Relaxed structures from a DFT study of these cases:
- Ta on Ti's site in TiSi2 (Fddd)
- Ta on Si's site in TiSi2 (Fddd)

They can include metastable forms and reference structures, such as a clean host or a free molecule. Learned potentials proposed many of the starting structures, and made any amorphous part.

A periodic cell (Si128TaTi63), relaxed in r2SCAN:
192
Lattice="9.5576 8.2293 8.5228 -9.5576 -8.2293 8.5228 9.5576 -8.2293 -8.5228" pbc="T T T"
Si 8.362 -8.95 -6.392
Ti 8.363 -6.172 -6.393
Si 4.78 -11.008 -4.262
Si 7.168 -9.567 -4.261
Ti 4.778 -8.231 -4.261
Si 7.167 -6.893 -4.261
Si 4.777 -5.452 -4.26
Si 9.556 -5.455 -4.258
Ti 7.165 -4.119 -4.26
Si 3.587 -13.068 -2.134
Ti 3.586 -10.285 -2.135
Si 5.975 -8.95 -2.132
Si 3.584 -7.507 -2.129
Si 8.362 -7.51 -2.13
Ti 5.973 -6.172 -2.13
Ti 10.752 -6.175 -2.129
Si 3.584 -4.835 -2.13
Si 8.36 -4.838 -2.128
Si 13.141 -4.837 -2.132
Si 5.973 -3.394 -2.13
Si 10.757 -3.396 -2.128
Ti 3.584 -2.057 -2.131
Ti 8.361 -2.055 -2.127
Ti 13.143 -2.059 -2.127
Si 0 -15.123 -0.001
Si 2.391 -13.684 -0.003
Ti 0.003 -12.34 0.004
Si 2.411 -11.038 -0.018
Si 4.782 -9.569 -0.002
Ti 2.387 -8.233 0.004
Ti 7.167 -8.231 0.001
Si 4.779 -6.894 0
Si 9.556 -6.893 0.001
Si 2.39 -5.451 -0.001
Si 7.167 -5.452 0.001
Si 11.946 -5.451 0
Ti 0 -4.115 -0.001
Ti 4.779 -4.115 0.001
Ti 9.557 -4.115 0
Ti 14.336 -4.113 -0.001
Si 2.39 -2.778 0
Si 7.167 -2.778 0.001
Si 11.948 -2.777 0.002
Si 0 -1.337 0
Si 4.779 -1.338 0
Si 9.557 -1.337 0.002
Si 14.337 -1.336 0.001
Ti 2.39 0.001 -0.001
Ti 7.169 -0.001 -0.001
Ti 11.947 0 0
Ti 16.726 0 0.001
Si 1.195 -13.082 2.131
Si -1.214 -11.63 2.129
Si 3.603 -11.63 2.133
Ta 1.195 -10.287 2.131
Ti 5.978 -10.287 2.131
Si 8.364 -8.951 2.131
Si -1.214 -8.943 2.133
Si 3.603 -8.943 2.129
Si 1.195 -7.491 2.131
Si 5.979 -7.504 2.132
Ti -1.194 -6.172 2.132
Ti 3.584 -6.172 2.13
Ti 8.363 -6.172 2.131
Si 1.195 -4.824 2.131
Si 5.974 -4.834 2.132
Si 10.752 -4.835 2.131
Si -1.195 -3.394 2.13
Si 3.585 -3.394 2.131
Si 8.363 -3.394 2.13
Si 13.142 -3.394 2.131
Ti 1.195 -2.057 2.131
Ti 5.973 -2.057 2.131
Ti 10.752 -2.057 2.131
Ti 15.531 -2.057 2.131
Si 3.585 -0.721 2.13
Si 8.363 -0.72 2.131
Si 13.142 -0.72 2.13
Si 1.195 0.709 2.131
Si 5.974 0.72 2.13
Si 10.752 0.721 2.131
Si 15.531 0.72 2.132
Ti 3.584 2.057 2.132
Ti 8.363 2.057 2.13
Ti 13.141 2.057 2.131
Ti 2.387 -12.34 4.258
Si -4.779 -11.009 4.262
Si -0.022 -11.038 4.279
Si 4.782 -11.004 4.263
Si -2.392 -9.569 4.263
Si 7.169 -9.565 4.262
Si 2.411 -9.535 4.279
Ti -4.778 -8.231 4.261
Ti 0.003 -8.233 4.258
Ti 4.782 -8.225 4.263
Si -2.389 -6.894 4.262
Si 2.391 -6.889 4.265
Si 7.17 -6.891 4.263
Si -4.778 -5.452 4.26
Si 0 -5.451 4.263
Si 4.78 -5.451 4.262
Si 9.558 -5.451 4.262
Ti -2.389 -4.115 4.261
Ti 2.39 -4.115 4.262
Ti 7.169 -4.113 4.262
Ti 11.947 -4.115 4.262
Si 0 -2.778 4.261
Si 4.779 -2.777 4.262
Si 9.557 -2.777 4.259
Si 2.39 -1.337 4.261
Si 7.167 -1.336 4.261
Si 11.948 -1.337 4.259
Ti 0 0.001 4.262
Ti 4.779 0 4.261
Ti 9.557 0 4.262
Si 2.39 1.336 4.263
Si 7.167 1.338 4.26
Si 11.946 1.337 4.262
Si 4.779 2.779 4.262
Si 9.556 2.779 4.261
Ti 11.946 4.114 4.262
Si -3.585 -8.95 6.393
Si 1.19 -8.948 6.395
Si 5.974 -8.95 6.393
Si -5.973 -7.51 6.391
Si -1.194 -7.507 6.391
Si 3.587 -7.506 6.395
Si 8.363 -7.508 6.392
Ti -3.584 -6.172 6.391
Ti 1.195 -6.169 6.394
Ti 5.974 -6.172 6.393
Ti 10.753 -6.175 6.39
Si -1.195 -4.835 6.392
Si 3.585 -4.834 6.393
Si 8.363 -4.837 6.393
Si -3.583 -3.394 6.391
Si 1.195 -3.393 6.392
Si 5.972 -3.394 6.391
Si 10.748 -3.396 6.389
Ti -1.195 -2.057 6.392
Ti 3.584 -2.057 6.392
Ti 8.361 -2.059 6.388
Si 1.194 -0.721 6.392
Si 5.973 -0.72 6.391
Si 10.757 -0.719 6.389
Si 3.584 0.721 6.392
Si 8.36 0.724 6.389
Ti 5.973 2.058 6.391
Ti 10.752 2.06 6.39
Si 8.362 3.396 6.391
Si 5.975 4.835 6.393
Si 10.752 4.836 6.392
Ti 8.363 6.172 6.392
Si -4.778 -6.893 8.522
Si 0.001 -6.893 8.522
Si 4.779 -6.892 8.524
Si -2.388 -5.452 8.521
Si 2.391 -5.451 8.524
Si 7.168 -5.45 8.522
Ti -4.776 -4.119 8.521
Ti 0.001 -4.116 8.522
Ti 4.78 -4.113 8.524
Si -2.389 -2.779 8.522
Si 2.389 -2.778 8.523
Si 7.165 -2.775 8.521
Si 0 -1.337 8.523
Si 4.778 -1.335 8.522
Si 9.536 -1.306 8.505
Ti 2.388 0.001 8.522
Ti 7.165 0.005 8.521
Si 4.777 1.338 8.521
Si 9.556 1.34 8.52
Si 7.167 2.779 8.522
Si 7.168 5.452 8.523
Si -3.579 -4.84 10.652
Si 1.195 -4.835 10.654
Si 5.968 -4.84 10.655
Si -1.194 -3.393 10.653
Si 3.583 -3.393 10.654
Ti 1.195 -2.057 10.654
Ti 5.969 -2.057 10.654
Si 3.583 -0.721 10.653
Si 1.195 0.721 10.654
Si 5.968 0.726 10.652
Ti 3.584 2.058 10.653
Si 5.973 3.395 10.653
Ti -2.39 -4.113 12.784
Si 0 -2.778 12.784
Si 2.389 -1.337 12.784
Ti 0.001 0.001 12.785
Si 2.391 1.336 12.783
Si 1.195 -0.721 14.915

A periodic cell (Si127TaTi64), relaxed in r2SCAN:
192
Lattice="9.5576 8.2293 8.5228 -9.5576 -8.2293 8.5228 9.5576 -8.2293 -8.5228" pbc="T T T"
Si 8.364 -8.958 -6.336
Ti 4.771 -8.231 -4.256
Si 9.584 -5.507 -4.272
Ti 7.173 -4.121 -4.264
Si 7.151 -9.574 -4.235
Si 7.157 -6.898 -4.241
Ti 9.509 -8.232 -4.147
Si 3.589 -13.06 -2.133
Ti 3.582 -10.287 -2.128
Si 5.959 -8.941 -2.115
Si 3.579 -7.508 -2.128
Si 8.34 -7.486 -2.076
Ti 5.963 -6.165 -2.123
Ti 10.742 -6.156 -2.088
Si 3.582 -4.834 -2.137
Si 8.358 -4.83 -2.129
Si 13.14 -4.823 -2.115
Si 5.978 -3.393 -2.134
Si 10.748 -3.388 -2.127
Si 2.363 -13.737 0.011
Si 2.39 -11.007 -0.002
Si 0.002 -9.565 0.001
Si 4.772 -9.573 0.008
Ti 2.388 -8.231 0.001
Ti 7.158 -8.236 0.018
Si 0.003 -6.891 0
Si 4.775 -6.901 0.003
Si 9.556 -6.893 0.023
Si 2.393 -5.456 -0.002
Si 7.169 -5.453 0.002
Si 11.952 -5.446 0.014
Ti 0.005 -4.096 0.006
Ti 4.786 -4.124 -0.009
Ti 9.557 -4.116 0.003
Si 2.414 -2.806 -0.029
Si 7.172 -2.779 0
Si 11.949 -2.772 0.001
Si 0.053 -1.284 0.029
Si 4.796 -1.345 -0.026
Si 9.561 -1.338 -0.002
Si 14.338 -1.334 0.004
Ti 11.949 0.002 0.001
Ti 16.729 -0.006 0.003
Ti -1.223 -14.405 2.113
Si 1.195 -13.126 2.131
Si -1.187 -11.634 2.13
Si 3.576 -11.634 2.132
Ti 1.195 -10.304 2.131
Ti 5.972 -10.289 2.138
Si -1.191 -8.952 2.128
Si 3.581 -8.952 2.133
Si 8.36 -8.95 2.138
Si 1.195 -7.523 2.131
Si 5.969 -7.509 2.139
Ti -1.192 -6.18 2.132
Ti 3.582 -6.18 2.129
Ti 8.358 -6.171 2.134
Si 1.195 -4.872 2.131
Si 5.973 -4.837 2.126
Si 10.752 -4.828 2.131
Si -1.214 -3.39 2.139
Si 3.603 -3.39 2.122
Si 8.364 -3.394 2.13
Si 13.14 -3.394 2.131
Ti 1.195 -2.177 2.131
Ti 10.752 -2.055 2.131
Ti 5.964 -2.05 2.126
Ti 15.541 -2.05 2.135
Si 3.583 -0.729 2.075
Si 8.365 -0.721 2.128
Si 13.139 -0.721 2.134
Ta 1.195 0.551 2.131
Si 5.971 0.714 2.121
Si 10.752 0.72 2.131
Si 15.534 0.714 2.14
Ti 3.612 2.054 2.149
Ti 8.363 2.058 2.132
Ti 13.141 2.058 2.13
Ti 9.553 -8.223 4.249
Si 9.553 -5.446 4.247
Si 2.336 -1.284 4.232
Ti 2.388 -12.329 4.271
Si -0.001 -11.007 4.264
Si 4.777 -11.006 4.263
Si -2.383 -9.573 4.253
Si 2.387 -9.565 4.261
Si 7.171 -9.566 4.271
Ti 0.002 -8.231 4.261
Ti 4.776 -8.229 4.266
Si -2.386 -6.901 4.259
Si 2.386 -6.891 4.262
Si 7.162 -6.888 4.257
Si -0.004 -5.456 4.264
Si 4.776 -5.448 4.256
Ti -2.396 -4.124 4.271
Ti 2.385 -4.096 4.256
Ti 7.163 -4.11 4.256
Ti 11.948 -4.116 4.259
Si -0.025 -2.806 4.291
Si 4.783 -2.787 4.259
Si 9.556 -2.772 4.261
Si 14.333 -2.779 4.261
Si 7.167 -1.334 4.257
Si 11.944 -1.338 4.263
Ti 4.775 -0.006 4.258
Ti 9.555 0.002 4.261
Si 7.164 1.339 4.261
Si 11.945 1.338 4.261
Si 2.39 1.385 4.328
Si 4.772 2.775 4.287
Si 9.555 2.781 4.262
Si 14.336 2.778 4.257
Ti 7.17 4.115 4.267
Si -5.95 -7.486 6.338
Ti 10.763 -6.156 6.35
Ti -5.968 -10.284 6.37
Ti -1.193 -10.287 6.39
Ti 3.584 -10.284 6.393
Si -3.57 -8.941 6.376
Si 1.196 -8.948 6.392
Si 5.973 -8.946 6.398
Si -1.189 -7.508 6.389
Si 3.584 -7.503 6.395
Si 8.367 -7.505 6.386
Ti -3.573 -6.165 6.384
Ti 1.196 -6.17 6.394
Ti 5.973 -6.169 6.385
Si -1.193 -4.834 6.399
Si 3.579 -4.831 6.386
Si 8.364 -4.823 6.376
Si -3.588 -3.393 6.395
Si 1.195 -3.39 6.398
Si 5.972 -3.391 6.388
Si 10.757 -3.388 6.388
Ti -1.201 -2.055 6.414
Ti 8.363 -2.055 6.392
Ti 3.575 -2.043 6.373
Si 1.203 -0.716 6.432
Si 5.974 -0.717 6.386
Si 10.751 -0.719 6.392
Si 3.58 0.724 6.398
Si 8.363 0.726 6.389
Ti 5.974 2.06 6.399
Ti 10.751 2.059 6.39
Si 8.368 3.399 6.398
Si 5.975 4.839 6.396
Si 10.752 4.84 6.386
Ti 8.372 6.187 6.411
Ti -7.119 -8.232 8.408
Ti -2.381 -8.231 8.517
Si -4.768 -6.898 8.503
Si 0.002 -6.891 8.523
Si 4.783 -6.891 8.523
Si 9.557 -6.844 8.456
Si -2.389 -5.452 8.527
Si 7.175 -5.454 8.498
Si 2.392 -5.448 8.522
Ti -4.783 -4.121 8.526
Ti 0.001 -4.112 8.527
Ti 4.777 -4.114 8.517
Ti 9.559 -4.099 8.513
Si -2.395 -2.784 8.534
Si 2.394 -2.772 8.521
Si 7.17 -2.777 8.522
Si -0.004 -1.335 8.539
Si 4.776 -1.337 8.513
Ti 2.394 0.006 8.535
Ti 7.171 0.001 8.519
Si 4.785 1.341 8.527
Si 7.171 2.782 8.528
Ti 4.784 4.119 8.529
Si 7.164 5.442 8.525
Si 5.983 -4.845 10.642
Si 3.586 -3.397 10.648
Ti 5.975 -2.06 10.646
Si 3.587 -0.721 10.647
Si 5.978 0.721 10.646
Si -3.594 -4.845 10.665
Si 1.195 -4.837 10.654
Si -1.197 -3.397 10.659
Ti 1.195 -2.061 10.654
Si 1.195 0.714 10.654
Ti 3.589 2.058 10.65
Si 5.974 3.392 10.658
Ti 2.389 -4.112 12.78
Si -0.004 -2.772 12.786
Si 4.785 -2.784 12.773
Si 2.393 -1.335 12.768
Ti 4.789 -0.007 12.766
Si 2.391 1.337 12.761
Si 4.778 2.776 12.782
Si 1.186 -0.716 14.875
